Relaxed point defects in SrOF (C2/m)

Each is one defect in a periodic cell, named by the atoms that it adds and removes. Nearby atoms may have rearranged, and its site needn't be the most stable one. Unless it was free, the lattice is the bulk crystal's, which may come from another functional.

F in place of one O atom (F19O17Sr18, charge -2, atomic moments summing to 0.9 μB), loosely relaxed in r2SCAN:
54
Lattice="-7.0841 -5.4337 5.371 7.0841 -5.4337 -5.371 4.8671 -5.4337 7.8601" pbc="T T T"
F 6.879 -6.962 -2.871
F 3.111 -9.006 -1.62
F 3.069 -5.443 -1.611
Sr 4.868 -7.199 -1.442
Sr 7.9 -7.202 -0.659
F 9.592 -9.035 -0.283
O 6.137 -9.083 -0.095
Sr 1.582 -8.943 0.351
Sr 1.566 -5.452 0.404
O -0.182 -10.694 0.599
Sr 1.456 -1.758 0.644
F 3.186 -10.83 0.747
F 3.326 -7.199 0.673
O -0.212 -3.68 0.713
O -0.121 -7.21 0.757
F 3.189 -3.583 0.769
F 8.705 -10.819 1.87
F 2.313 -9.025 2.787
O 5.79 -9.005 2.75
F 2.337 -5.409 2.809
F 2.482 -12.655 2.881
Sr 4.053 -10.857 3.07
Sr 3.987 -7.216 3.075
O -0.613 -7.254 3.738
F -4.121 -7.219 3.839
O -0.614 -3.811 3.802
Sr 7.175 -10.898 3.858
Sr 7.218 -7.224 3.91
F 8.858 -12.645 4.108
Sr -2.417 -5.454 4.119
Sr -2.411 -9.032 4.15
O 5.422 -9.024 4.228
F 8.866 -9.04 4.188
O 5.444 -5.426 4.204
O -0.824 -10.74 4.734
Sr 0.847 -9.035 4.871
Sr 0.863 -5.444 4.873
O 5.603 -12.721 5.053
F 2.529 -10.841 5.078
F 2.58 -7.211 5.136
O -0.935 -7.225 5.239
O 4.877 -12.58 6.284
O 5.036 -9.043 7.103
F 1.508 -12.627 7.192
F 1.634 -9.017 7.234
Sr 3.266 -14.353 7.474
Sr 3.275 -10.9 7.489
Sr 3.297 -7.183 7.539
O -1.29 -10.864 8.092
O -1.342 -7.201 8.098
Sr -3.017 -9 8.481
Sr 0.107 -8.981 9.223
F 1.77 -10.843 9.544
O -2.054 -10.725 12.353
